Relaxed structures from a DFT study of the intrinsic stacking fault on (111) in a random diamond-cubic Si0.833Ge0.167 alloy

They can include metastable forms and reference structures, such as a clean host or a free molecule. Learned potentials proposed many of the starting structures, and made any amorphous part.

The alloy (Ge24Si120), relaxed in r2SCAN:
144
Lattice="11.6217 -6.7098 0 0 13.4196 0 1.937 1.1183 19.0184" pbc="T T T"
Si 1.938 1.112 0.331
Si 3.833 11.196 0.344
Ge 7.773 -2.216 0.409
Si 11.633 -2.228 0.377
Si 5.795 1.094 0.395
Si 9.7 1.134 0.382
Si 3.846 4.478 0.402
Si 7.785 4.492 0.373
Si 11.621 4.468 0.38
Si 1.928 7.83 0.384
Ge 5.813 7.792 0.396
Si 9.693 7.818 0.383
Si 11.622 -2.196 2.739
Ge 1.956 1.101 2.722
Si 9.72 1.111 2.737
Si 7.754 4.515 2.728
Si 11.606 4.46 2.745
Si 9.646 7.812 2.743
Ge 3.876 11.164 2.741
Si 7.753 -2.235 2.798
Si 5.792 1.102 2.75
Si 3.876 4.483 2.765
Si 1.939 7.824 2.75
Si 5.813 7.824 2.789
Ge 11.589 -4.454 3.539
Si 9.688 -1.106 3.547
Si 3.893 2.248 3.546
Ge 7.76 2.248 3.496
Si 11.63 2.232 3.55
Si 1.936 5.6 3.548
Si 5.82 5.595 3.547
Si 9.684 5.592 3.546
Si 1.91 12.274 3.533
Si 5.826 -1.114 3.564
Si 3.872 8.908 3.557
Si 7.739 8.945 3.562
Si 11.608 -4.462 5.949
Si 5.818 -1.164 5.933
Si 9.682 -1.116 5.928
Si 3.844 2.229 5.915
Si 11.625 2.235 5.935
Ge 7.78 2.255 5.948
Si 1.908 5.616 5.929
Si 5.843 5.611 5.925
Si 9.688 5.602 5.928
Si 3.878 8.926 5.935
Si 7.753 8.943 5.941
Ge 1.927 12.294 5.942
Si 7.76 -2.246 6.731
Si 11.609 -2.231 6.699
Si 1.919 1.148 6.731
Ge 5.785 1.092 6.749
Ge 3.878 4.486 6.728
Si 7.762 4.516 6.747
Si 11.585 4.455 6.742
Si 1.935 7.84 6.731
Si 5.819 7.83 6.734
Si 9.686 7.829 6.711
Si 3.895 11.15 6.727
Si 9.722 1.098 6.751
Si 7.736 -2.233 9.115
Ge 11.591 -2.241 9.109
Si 1.946 1.147 9.106
Si 9.683 1.117 9.132
Si 3.919 4.465 9.139
Si 7.752 4.469 9.124
Si 11.589 4.455 9.116
Si 5.806 7.824 9.12
Ge 9.676 7.815 9.126
Si 1.941 7.87 9.11
Si 3.9 11.17 9.098
Si 5.815 1.111 9.155
Si 11.64 -4.489 9.931
Si 5.807 -1.123 9.894
Si 9.643 -1.106 9.927
Si 3.886 2.235 9.895
Si 7.749 2.238 9.914
Si 11.617 2.237 9.915
Ge 1.968 5.612 9.918
Si 5.837 5.592 9.916
Si 9.676 5.557 9.935
Si 3.88 8.957 9.903
Si 7.716 8.962 9.922
Ge 1.938 12.299 9.909
Si 11.612 -4.479 12.287
Ge 5.805 -1.131 12.293
Si 9.654 -1.132 12.283
Ge 3.877 2.235 12.287
Si 7.767 2.246 12.282
Si 11.625 2.272 12.273
Si 1.931 5.571 12.298
Si 5.856 5.579 12.274
Si 9.689 5.595 12.293
Si 7.737 8.937 12.283
Si 3.866 8.971 12.263
Si 1.926 12.302 12.314
Ge 3.887 6.706 13.048
Si 9.671 -3.365 13.059
Si 3.845 -0.018 13.107
Si 7.759 0.02 13.074
Ge 11.61 0.011 13.078
Si 1.911 3.355 13.061
Si 5.844 3.363 13.081
Si 9.693 3.369 13.072
Si 7.76 6.713 13.076
Si 11.617 6.71 13.08
Si 5.803 10.025 13.088
Si 1.935 10.07 13.078
Si 9.655 -3.371 15.419
Si 7.726 -0.006 15.425
Si 5.832 3.35 15.443
Si 9.688 3.392 15.431
Si 7.751 6.716 15.443
Si 11.617 6.706 15.443
Si 1.93 10.072 15.444
Si 5.796 10.053 15.447
Si 3.87 -0.017 15.463
Si 11.632 0.027 15.47
Ge 1.965 3.327 15.45
Ge 3.886 6.717 15.483
Si 7.732 -2.24 16.175
Si 5.808 1.113 16.219
Si 7.754 4.484 16.21
Si 11.621 4.481 16.234
Si 9.688 7.826 16.222
Si 3.868 11.171 16.237
Ge 11.596 -2.229 16.257
Si 1.932 1.071 16.251
Ge 9.668 1.141 16.251
Si 3.916 4.456 16.262
Si 5.844 7.843 16.263
Si 1.923 7.855 16.257
Si 11.651 -2.251 18.646
Ge 7.724 -2.223 18.567
Si 1.937 1.105 18.611
Si 5.808 1.119 18.58
Si 9.692 1.161 18.646
Si 3.876 4.469 18.618
Ge 7.751 4.48 18.613
Si 11.635 4.477 18.603
Si 1.933 7.835 18.611
Si 5.781 7.81 18.617
Si 9.719 7.821 18.582
Si 3.857 11.175 18.601

The alloy (Ge24Si120), relaxed in r2SCAN:
144
Lattice="11.6217 -6.7098 0 0 13.4196 0 -1.937 1.1183 19.0183" pbc="T T T"
Si 1.94 1.113 0.34
Si 3.835 11.196 0.339
Ge 7.771 -2.214 0.413
Si 5.795 1.095 0.388
Si 9.697 1.135 0.384
Si 0.011 4.482 0.383
Si 3.846 4.477 0.393
Si 7.784 4.491 0.378
Si 1.927 7.83 0.381
Ge 5.81 7.791 0.397
Si 9.693 7.816 0.38
Si -0.003 11.178 0.381
Ge 1.961 1.104 2.734
Si 5.792 1.105 2.741
Si 9.718 1.112 2.739
Si 0.003 4.514 2.746
Si 7.753 4.513 2.735
Si 1.941 7.823 2.748
Si 9.647 7.81 2.738
Si -0.018 11.169 2.745
Ge 3.879 11.165 2.733
Si 7.751 -2.23 2.804
Si 3.879 4.482 2.752
Si 5.81 7.823 2.791
Ge 7.754 2.245 3.504
Ge -0.036 2.254 3.54
Si 1.947 5.598 3.545
Si 5.815 5.591 3.547
Si 0.011 8.939 3.547
Si 1.912 12.269 3.523
Si 5.819 -1.105 3.565
Si 9.691 -1.103 3.551
Si 3.904 2.255 3.552
Si 9.682 5.593 3.554
Si 3.87 8.912 3.556
Si 7.74 8.944 3.552
Si 5.8 -1.118 5.939
Si 9.665 -1.098 5.93
Si -0.035 2.232 5.945
Si 3.904 2.263 5.927
Si 1.972 5.609 5.924
Si 5.818 5.597 5.928
Si 9.678 5.595 5.939
Si 0.005 8.93 5.931
Si 3.879 8.934 5.934
Si 7.746 8.944 5.927
Ge 1.933 12.256 5.925
Ge 7.746 2.243 5.961
Si 7.739 -2.236 6.691
Ge 1.941 1.144 6.737
Si 9.708 1.111 6.743
Ge 0.006 4.487 6.736
Si 3.894 4.486 6.731
Si 7.741 4.51 6.745
Si 1.946 7.831 6.736
Si 5.814 7.826 6.7
Si 9.671 7.827 6.734
Si -0.036 11.153 6.733
Si 3.901 11.15 6.739
Si 5.786 1.103 6.756
Si 9.692 -5.569 9.11
Ge 7.719 -2.244 9.104
Si 1.947 1.118 9.147
Si 5.796 1.118 9.135
Si 9.694 1.156 9.117
Si 0.046 4.467 9.144
Si 3.879 4.463 9.114
Si 7.722 4.466 9.117
Si 1.932 7.824 9.122
Ge 5.803 7.815 9.118
Si 0.015 11.17 9.103
Si 3.862 11.18 9.118
Si 5.769 -1.108 9.926
Ge 9.714 -1.101 9.922
Si 0.013 2.233 9.89
Si 3.872 2.241 9.927
Si 7.741 2.238 9.901
Si 1.967 5.591 9.914
Si 5.801 5.558 9.929
Ge 9.685 5.591 9.928
Si 7.765 8.929 9.93
Si 0.007 8.957 9.909
Si 3.844 8.958 9.924
Si 1.93 12.298 9.881
Si 5.782 -1.133 12.282
Si 9.678 -1.141 12.3
Ge 0.003 2.234 12.284
Si 3.892 2.247 12.29
Si 7.751 2.272 12.264
Si 1.985 5.579 12.272
Si 5.815 5.595 12.289
Si 9.674 5.593 12.327
Si 3.865 8.936 12.284
Si 7.738 8.939 12.287
Si -0.006 8.972 12.267
Ge 1.93 12.29 12.284
Ge 0.016 6.704 13.047
Si 9.66 -3.357 13.062
Si 3.886 0.018 13.072
Ge 7.738 0.013 13.076
Si 1.969 3.364 13.083
Si 5.822 3.37 13.069
Si 9.683 3.358 13.079
Si 3.888 6.712 13.076
Si 7.742 6.711 13.083
Si 1.933 10.028 13.086
Si 5.799 10.054 13.06
Si -0.025 13.403 13.109
Si 3.852 -0.007 15.423
Si 1.958 3.351 15.444
Si 5.816 3.393 15.428
Si 9.677 3.36 15.446
Si 3.878 6.716 15.442
Si 7.743 6.707 15.446
Si 5.783 10.047 15.42
Si 1.924 10.055 15.445
Ge 9.713 -3.383 15.451
Si 7.759 0.028 15.469
Ge 0.012 6.716 15.483
Si -0.002 13.403 15.463
Si 1.934 1.113 16.219
Ge 5.793 1.141 16.248
Si 3.88 4.484 16.206
Si 7.746 4.481 16.236
Si 5.812 7.825 16.225
Si -0.007 11.17 16.237
Si 3.859 11.179 16.174
Ge 7.722 -2.228 16.259
Si 9.669 1.144 16.258
Si 0.04 4.456 16.264
Si 1.97 7.844 16.259
Si 9.681 7.781 16.254
Ge 3.85 -2.224 18.566
Si 1.932 1.119 18.58
Si 9.677 1.125 18.614
Si 5.816 1.161 18.643
Si -0.001 4.468 18.618
Ge 3.878 4.481 18.608
Si 7.758 4.477 18.604
Si 1.905 7.811 18.613
Si 5.842 7.819 18.584
Si 9.686 7.815 18.613
Si -0.019 11.175 18.601
Si 7.775 -2.25 18.65

The alloy (Ge24Si120), relaxed in r2SCAN:
144
Lattice="11.6217 -6.7098 0 0 13.4196 0 0 -2.2366 19.0185" pbc="T T T"
Si 3.836 -2.224 0.348
Si 1.939 1.116 0.34
Si 9.693 -5.601 0.385
Ge 7.774 -2.215 0.41
Si 5.795 1.095 0.387
Si 9.699 1.132 0.385
Si 0.011 4.481 0.377
Si 3.846 4.477 0.394
Si 7.782 4.491 0.375
Si 11.619 4.466 0.376
Si 1.927 7.827 0.384
Ge 5.813 7.789 0.395
Si 9.646 -5.604 2.745
Ge 3.882 -2.254 2.746
Ge 1.959 1.109 2.735
Si 5.794 1.105 2.739
Si 9.721 1.109 2.741
Si 0.002 4.513 2.738
Si 7.75 4.513 2.731
Si 11.604 4.458 2.737
Si 7.755 -2.231 2.8
Si 3.877 4.482 2.754
Si 1.939 7.819 2.752
Si 5.812 7.822 2.787
Si 1.907 -1.147 3.518
Ge 7.757 2.244 3.497
Si 1.94 5.592 3.549
Si 5.812 5.593 3.549
Si 9.683 5.592 3.539
Si 7.735 -4.472 3.56
Ge 11.586 -4.448 3.55
Si 5.831 -1.103 3.564
Si 9.694 -1.108 3.554
Si 3.906 2.255 3.551
Si 0.01 8.941 3.551
Si 3.872 8.905 3.551
Si 7.738 -4.469 5.937
Ge 1.901 -1.14 5.915
Si 5.845 -1.105 5.936
Si 9.694 -1.115 5.937
Si 3.906 2.262 5.927
Si 1.938 5.584 5.931
Si 5.81 5.593 5.931
Si 9.675 5.598 5.918
Si 0.002 8.934 5.937
Si 3.881 8.895 5.925
Si 11.583 -4.438 5.962
Ge 7.756 2.241 5.952
Si 9.668 -5.591 6.702
Ge 3.907 -2.269 6.737
Si 7.764 -2.234 6.736
Si 11.62 -2.216 6.738
Si 5.797 1.11 6.75
Si 9.711 1.099 6.742
Ge 1.936 1.16 6.737
Si 3.881 4.483 6.735
Si 7.744 4.508 6.716
Si 11.572 4.451 6.738
Si 1.94 7.816 6.721
Si 5.817 7.815 6.731
Ge 9.651 -5.602 9.112
Si 3.886 -2.246 9.146
Si 7.743 -2.234 9.124
Si 1.982 1.112 9.143
Si 5.809 1.103 9.126
Si 9.666 1.1 9.116
Si 0.005 4.518 9.115
Si 3.869 4.471 9.121
Ge 7.738 4.469 9.128
Si 1.96 7.82 9.096
Si 5.796 7.83 9.114
Si 0 11.202 9.11
Si 7.704 -4.459 9.922
Si 1.949 -1.125 9.879
Si 5.812 -1.121 9.925
Si 9.679 -1.118 9.913
Si 3.901 2.238 9.918
Si 7.74 2.201 9.918
Ge 0.028 2.257 9.917
Si 1.944 5.606 9.904
Si 5.777 5.609 9.926
Si 9.702 5.574 9.94
Ge 0.004 8.942 9.926
Si 3.869 8.942 9.892
Si 7.716 -4.485 12.28
Si 11.615 -4.493 12.297
Ge 1.94 -1.123 12.277
Si 5.831 -1.111 12.288
Si 9.687 -1.083 12.272
Si 3.92 2.226 12.274
Si 7.753 2.241 12.282
Si 11.613 2.237 12.325
Si 1.93 5.619 12.264
Si 5.8 5.584 12.286
Si 9.676 5.585 12.293
Ge 3.867 8.934 12.292
Ge 1.95 3.353 13.046
Si 11.599 -6.709 13.059
Si 5.822 -3.336 13.077
Ge 9.673 -3.343 13.077
Si 3.905 0.009 13.078
Si 7.757 0.017 13.069
Si 11.62 0.004 13.081
Si 5.826 3.359 13.072
Si 9.679 3.355 13.082
Si 3.867 6.673 13.09
Si 7.734 6.703 13.059
Si 1.91 10.049 13.11
Si 5.788 -3.362 15.428
Ge 0.03 -0.028 15.448
Si 3.894 -0.005 15.44
Si 7.752 0.039 15.428
Si 11.614 0.007 15.448
Si 5.816 3.362 15.44
Si 9.681 3.351 15.446
Si 3.86 6.7 15.448
Si 7.719 6.694 15.42
Si 9.695 -3.327 15.469
Ge 1.948 3.364 15.482
Si 1.934 10.049 15.466
Si 3.87 -2.242 16.222
Ge 7.731 -2.214 16.249
Si 5.816 1.129 16.204
Si 9.682 1.125 16.236
Si 7.751 4.47 16.223
Si 1.931 7.815 16.24
Si 5.796 7.824 16.178
Ge 9.66 -5.585 16.256
Si 11.606 -2.211 16.258
Si 1.978 1.102 16.26
Si 11.618 4.427 16.254
Si 3.908 4.487 16.26
Si 9.713 -5.607 18.646
Si 3.869 -2.237 18.583
Si 7.754 -2.195 18.644
Si 11.615 -2.232 18.612
Si 1.937 1.113 18.615
Ge 5.813 1.124 18.607
Si 9.694 1.119 18.604
Si 3.844 4.454 18.614
Si 7.782 4.463 18.583
Si 1.921 7.818 18.605
Ge 5.788 7.84 18.57
Si 0.001 11.17 18.615

The alloy (Ge24Si120), relaxed in r2SCAN:
144
Lattice="11.6217 -6.7098 0 0 13.4196 0 -1.937 1.1183 19.0186" pbc="T T T"
Si 1.941 1.112 0.341
Ge 7.775 -2.214 0.415
Si 5.795 1.093 0.395
Si 9.698 1.135 0.391
Si 0.011 4.481 0.387
Si 3.843 4.478 0.396
Si 7.783 4.492 0.384
Si 1.928 7.832 0.387
Ge 5.809 7.79 0.404
Si 9.692 7.816 0.386
Si -0.002 11.178 0.38
Si 3.834 11.197 0.353
Ge 1.96 1.105 2.736
Si 5.795 1.103 2.748
Si 9.718 1.112 2.747
Si 0.001 4.513 2.75
Si 7.75 4.514 2.741
Si 9.645 7.811 2.746
Si -0.017 11.17 2.744
Si 7.756 -2.232 2.805
Si 3.872 4.484 2.756
Si 1.939 7.826 2.754
Si 5.807 7.822 2.798
Ge 3.879 11.166 2.751
Ge 7.755 2.246 3.505
Ge -0.034 2.253 3.539
Si 3.904 2.255 3.546
Si 1.939 5.601 3.546
Si 5.808 5.59 3.549
Si 9.684 5.591 3.549
Si 0.011 8.944 3.548
Si 1.909 12.272 3.526
Si 5.831 -1.11 3.566
Si 9.693 -1.104 3.559
Si 3.87 8.911 3.562
Si 7.734 8.946 3.553
Si 5.846 -1.143 5.92
Si 9.701 -1.117 5.925
Si -0.03 2.227 5.928
Ge 7.75 2.237 5.945
Si 3.904 2.265 5.899
Si 1.938 5.632 5.906
Si 5.803 5.595 5.911
Si 9.673 5.59 5.914
Si 0.003 8.941 5.914
Si 3.877 8.941 5.923
Si 7.741 8.938 5.908
Ge 1.904 12.282 5.911
Si 9.67 -3.359 6.672
Ge 3.907 0.015 6.723
Si 7.76 -0.033 6.728
Ge 1.934 3.367 6.708
Si 5.795 3.385 6.735
Si 9.717 3.368 6.719
Si 0.005 6.718 6.714
Si 3.878 6.715 6.711
Si 7.737 6.706 6.673
Si 1.937 10.024 6.721
Si 5.812 10.052 6.712
Si -0.04 13.429 6.717
Ge 9.683 -3.386 9.079
Si 0.035 0.001 9.085
Si 3.879 0.008 9.136
Si 7.712 0.015 9.102
Si 9.697 3.325 9.091
Si 1.955 3.358 9.124
Si 5.796 3.36 9.112
Si 0.038 6.729 9.095
Si 3.867 6.71 9.096
Ge 7.71 6.711 9.086
Si 1.943 10.06 9.097
Si 5.792 10.073 9.098
Si 1.95 -1.126 9.865
Si 5.801 -1.12 9.906
Ge 9.687 -1.084 9.899
Si 0.038 2.217 9.874
Si 3.879 2.237 9.918
Si 7.741 2.249 9.883
Si 1.948 5.59 9.896
Si 5.768 5.578 9.913
Ge 9.713 5.578 9.924
Si 3.869 8.941 9.896
Si 0.014 8.952 9.892
Si 7.707 8.959 9.912
Si 5.789 -1.135 12.285
Si 9.679 -1.139 12.296
Ge 0.007 2.231 12.283
Si 3.893 2.246 12.297
Si 7.75 2.273 12.266
Si 1.979 5.581 12.273
Si 5.809 5.601 12.291
Si 9.675 5.591 12.335
Si 3.87 8.934 12.281
Si 7.728 8.943 12.287
Si -0.007 8.97 12.268
Ge 1.931 12.292 12.285
Si 9.658 -3.357 13.055
Si 3.89 0.016 13.078
Ge 7.74 0.013 13.086
Si 1.968 3.365 13.09
Si 5.822 3.373 13.074
Si 9.682 3.357 13.088
Ge 0.012 6.705 13.058
Si 3.883 6.713 13.084
Si 7.739 6.713 13.084
Si 1.935 10.026 13.084
Si 5.795 10.056 13.075
Si -0.025 13.402 13.117
Ge 9.713 -3.384 15.446
Si 3.854 -0.009 15.429
Si 1.958 3.351 15.45
Si 5.816 3.394 15.433
Si 3.876 6.716 15.449
Si 7.743 6.708 15.448
Si 5.78 10.048 15.432
Si 1.926 10.055 15.446
Si 7.76 0.029 15.478
Si 9.677 3.36 15.453
Ge 0.01 6.716 15.492
Si 0 13.403 15.47
Si 1.937 1.112 16.224
Si 3.881 4.484 16.213
Si 7.747 4.482 16.24
Si 5.812 7.824 16.231
Si -0.003 11.169 16.24
Si 3.859 11.179 16.186
Ge 7.725 -2.23 16.262
Ge 5.795 1.142 16.254
Si 9.67 1.144 16.267
Si 0.039 4.453 16.266
Si 1.97 7.844 16.264
Si 9.682 7.781 16.255
Ge 3.85 -2.224 18.578
Si 1.935 1.117 18.585
Si 9.679 1.124 18.622
Si 5.818 1.161 18.648
Si -0.001 4.466 18.62
Ge 3.877 4.479 18.616
Si 7.758 4.477 18.609
Si 1.905 7.811 18.617
Si 5.842 7.818 18.59
Si 9.687 7.816 18.616
Si -0.015 11.175 18.605
Si 7.778 -2.252 18.652

The alloy (Ge24Si120), relaxed in r2SCAN:
144
Lattice="11.6217 -6.7098 0 0 13.4196 0 0 -2.2366 19.0184" pbc="T T T"
Si 1.94 1.114 0.346
Si 9.694 -5.603 0.388
Si 3.836 -2.223 0.355
Ge 7.775 -2.216 0.411
Si 5.796 1.092 0.394
Si 9.698 1.134 0.389
Si 0.011 4.479 0.386
Si 3.844 4.478 0.397
Si 7.782 4.491 0.382
Si 11.619 4.466 0.382
Si 1.928 7.831 0.388
Ge 5.81 7.789 0.403
Si 9.647 -5.609 2.748
Ge 1.959 1.106 2.74
Si 5.796 1.102 2.748
Si 9.719 1.111 2.745
Si 0.001 4.509 2.75
Si 7.75 4.512 2.739
Si 11.605 4.458 2.745
Ge 3.881 -2.254 2.753
Si 7.757 -2.235 2.801
Si 3.874 4.483 2.757
Si 1.939 7.825 2.755
Si 5.809 7.82 2.797
Si 1.909 -1.147 3.525
Si 9.692 -1.106 3.549
Ge 7.756 2.245 3.504
Si 3.905 2.255 3.546
Si 1.939 5.599 3.545
Si 5.81 5.589 3.55
Si 9.683 5.59 3.545
Si 7.736 -4.475 3.555
Ge 11.586 -4.457 3.553
Si 5.834 -1.11 3.565
Si 0.009 8.942 3.552
Si 3.872 8.909 3.56
Si 7.743 -4.48 5.912
Si 11.589 -4.482 5.947
Ge 1.904 -1.136 5.909
Si 5.852 -1.142 5.918
Si 9.699 -1.118 5.912
Ge 7.752 2.236 5.945
Si 11.62 2.231 5.92
Si 3.905 2.265 5.899
Si 1.936 5.63 5.904
Si 5.805 5.595 5.913
Si 9.671 5.59 5.907
Si 3.879 8.94 5.92
Si 11.576 -6.707 6.719
Si 5.814 -3.366 6.709
Si 9.666 -3.349 6.684
Ge 3.91 0.013 6.716
Si 7.767 -0.033 6.731
Si 11.62 0.002 6.707
Ge 1.938 3.367 6.715
Si 5.798 3.383 6.732
Si 9.713 3.374 6.724
Si 3.877 6.712 6.706
Si 7.74 6.707 6.679
Si 1.938 10.024 6.712
Si 5.798 -3.344 9.094
Ge 9.648 -3.33 9.095
Si 0.005 -0.047 9.088
Si 3.888 0.006 9.127
Si 7.744 0.011 9.109
Si 1.978 3.366 9.13
Si 5.803 3.357 9.108
Si 9.669 3.364 9.099
Si 0.003 6.689 9.085
Si 3.867 6.708 9.089
Ge 7.737 6.703 9.096
Si 1.965 10.063 9.081
Si 7.703 -4.46 9.915
Si 1.957 -1.132 9.854
Si 5.816 -1.116 9.907
Si 9.683 -1.073 9.907
Ge 0.023 2.212 9.901
Si 3.894 2.231 9.91
Si 7.74 2.249 9.891
Si 1.937 5.6 9.893
Si 5.774 5.575 9.909
Si 9.701 5.574 9.911
Ge 0.008 8.946 9.911
Si 3.878 8.941 9.867
Si 7.717 -4.485 12.288
Si 11.615 -4.503 12.299
Ge 1.941 -1.124 12.271
Si 5.832 -1.112 12.289
Si 9.69 -1.076 12.28
Si 3.919 2.224 12.283
Si 7.752 2.249 12.279
Si 11.611 2.237 12.328
Si 1.927 5.618 12.27
Si 5.8 5.579 12.288
Si 9.673 5.584 12.288
Ge 3.87 8.938 12.286
Si 11.597 -6.716 13.064
Si 5.823 -3.335 13.084
Ge 9.676 -3.343 13.081
Si 3.905 0.006 13.085
Si 7.756 0.023 13.071
Ge 1.947 3.349 13.056
Si 5.825 3.357 13.084
Si 9.678 3.357 13.088
Si 0 6.716 13.093
Si 3.868 6.674 13.089
Si 7.733 6.7 13.066
Si 1.911 10.049 13.11
Si 5.788 -3.362 15.434
Si 3.894 -0.006 15.447
Si 7.75 0.043 15.43
Si 5.816 3.361 15.45
Si 3.861 6.702 15.449
Si 7.718 6.693 15.426
Si 9.697 -3.326 15.473
Ge 0.03 -0.032 15.453
Si 11.615 0.008 15.457
Ge 1.946 3.362 15.491
Si 9.68 3.353 15.451
Si 1.935 10.049 15.466
Si 3.87 -2.241 16.227
Ge 7.732 -2.21 16.25
Si 5.815 1.129 16.213
Si 9.682 1.128 16.241
Si 7.749 4.471 16.231
Si 1.933 7.818 16.243
Si 5.796 7.825 16.183
Ge 9.661 -5.584 16.259
Si 11.606 -2.209 16.266
Si 1.977 1.1 16.266
Si 11.619 4.425 16.259
Si 3.906 4.49 16.263
Si 9.715 -5.607 18.649
Si 3.869 -2.236 18.588
Si 7.755 -2.194 18.645
Si 11.616 -2.231 18.621
Si 1.936 1.112 18.62
Ge 5.812 1.125 18.616
Si 9.694 1.122 18.609
Si 3.842 4.457 18.617
Si 7.78 4.465 18.59
Si 1.922 7.822 18.608
Ge 5.787 7.841 18.575
Si 0.002 11.17 18.619

The alloy (Ge24Si120), relaxed in r2SCAN:
144
Lattice="11.6217 -6.7098 0 0 13.4196 0 1.937 1.1183 19.0181" pbc="T T T"
Si 1.941 1.113 0.345
Ge 7.775 -2.215 0.412
Si 11.635 -2.229 0.387
Si 5.797 1.093 0.395
Si 9.699 1.135 0.39
Si 3.844 4.48 0.4
Si 7.784 4.492 0.382
Si 11.619 4.468 0.38
Si 1.929 7.831 0.39
Ge 5.811 7.791 0.403
Si 9.692 7.815 0.384
Si 3.835 11.198 0.356
Ge 1.96 1.106 2.74
Si 5.797 1.104 2.748
Si 9.721 1.112 2.745
Si 7.752 4.514 2.739
Si 11.605 4.46 2.743
Si 9.645 7.81 2.743
Si 7.758 -2.234 2.801
Si 11.626 -2.198 2.751
Si 3.873 4.486 2.76
Si 1.94 7.825 2.757
Si 5.81 7.823 2.798
Ge 3.88 11.168 2.755
Ge 11.583 -4.458 3.541
Ge 7.759 2.246 3.504
Si 11.631 2.234 3.55
Si 3.905 2.256 3.545
Si 5.811 5.591 3.548
Si 9.685 5.591 3.546
Si 1.906 12.273 3.531
Si 5.835 -1.11 3.564
Si 9.693 -1.106 3.55
Si 1.938 5.601 3.556
Si 3.871 8.911 3.561
Si 7.738 8.945 3.555
Si 11.584 -4.484 5.93
Si 5.852 -1.144 5.917
Si 9.7 -1.119 5.913
Ge 7.756 2.237 5.944
Si 11.619 2.233 5.916
Si 3.904 2.263 5.896
Si 1.934 5.631 5.92
Si 5.807 5.596 5.911
Si 9.674 5.591 5.911
Si 3.877 8.94 5.92
Si 7.747 8.94 5.913
Ge 1.897 12.282 5.917
Si 9.671 -3.351 6.687
Ge 3.908 0.01 6.709
Si 7.768 -0.033 6.727
Si 11.612 0.009 6.715
Ge 1.928 3.358 6.703
Si 5.799 3.383 6.726
Si 9.716 3.376 6.729
Si 3.882 6.715 6.712
Si 7.742 6.707 6.676
Si 11.574 6.721 6.728
Si 1.935 10.021 6.719
Si 5.815 10.05 6.704
Ge 9.68 -3.341 9.102
Si 3.905 0.009 9.114
Si 7.748 0.008 9.105
Si 11.591 0.021 9.094
Si 1.943 3.314 9.113
Si 5.81 3.356 9.1
Si 9.695 3.362 9.108
Si 3.896 6.716 9.094
Ge 7.744 6.706 9.092
Si 11.599 6.714 9.102
Si 1.938 10.028 9.091
Si 5.801 10.073 9.088
Si 11.634 -4.493 9.911
Si 5.821 -1.118 9.876
Si 9.676 -1.081 9.912
Si 3.89 2.23 9.877
Si 7.751 2.247 9.89
Si 11.622 2.241 9.898
Ge 1.928 5.585 9.889
Si 5.794 5.571 9.903
Si 9.702 5.583 9.917
Si 3.878 8.946 9.887
Si 7.714 8.963 9.914
Ge 1.944 12.293 9.904
Si 11.609 -4.481 12.288
Ge 5.81 -1.128 12.292
Si 9.663 -1.126 12.286
Ge 3.881 2.235 12.286
Si 7.766 2.247 12.278
Si 11.625 2.272 12.275
Si 1.928 5.568 12.292
Si 5.849 5.576 12.276
Si 9.691 5.601 12.293
Si 7.738 8.938 12.289
Si 3.867 8.969 12.265
Si 1.925 12.3 12.323
Si 9.672 -3.361 13.065
Si 3.847 -0.018 13.11
Si 7.765 0.023 13.078
Ge 11.616 0.013 13.091
Si 1.911 3.353 13.063
Si 5.845 3.363 13.09
Si 9.693 3.372 13.07
Ge 3.883 6.704 13.056
Si 7.757 6.712 13.076
Si 11.618 6.712 13.092
Si 5.804 10.027 13.091
Si 1.936 10.068 13.086
Si 9.655 -3.37 15.425
Si 7.727 -0.006 15.43
Si 5.833 3.349 15.45
Si 9.687 3.393 15.43
Si 7.749 6.714 15.444
Si 5.796 10.056 15.45
Si 3.871 -0.017 15.467
Si 11.635 0.028 15.481
Ge 1.966 3.326 15.452
Ge 3.882 6.716 15.491
Si 11.618 6.707 15.453
Si 1.93 10.071 15.452
Si 7.731 -2.24 16.181
Si 5.807 1.111 16.225
Si 7.753 4.484 16.214
Si 11.618 4.48 16.238
Si 9.683 7.824 16.226
Si 3.868 11.171 16.243
Ge 11.597 -2.23 16.263
Si 1.934 1.071 16.258
Ge 9.668 1.142 16.253
Si 3.913 4.454 16.266
Si 5.842 7.843 16.263
Si 1.922 7.855 16.268
Ge 7.723 -2.223 18.574
Si 1.94 1.106 18.617
Si 5.807 1.117 18.586
Si 9.692 1.16 18.647
Si 3.873 4.466 18.621
Ge 7.749 4.48 18.617
Si 11.631 4.476 18.607
Si 1.932 7.834 18.622
Si 5.779 7.811 18.617
Si 9.714 7.818 18.586
Si 3.858 11.176 18.608
Si 11.652 -2.252 18.652
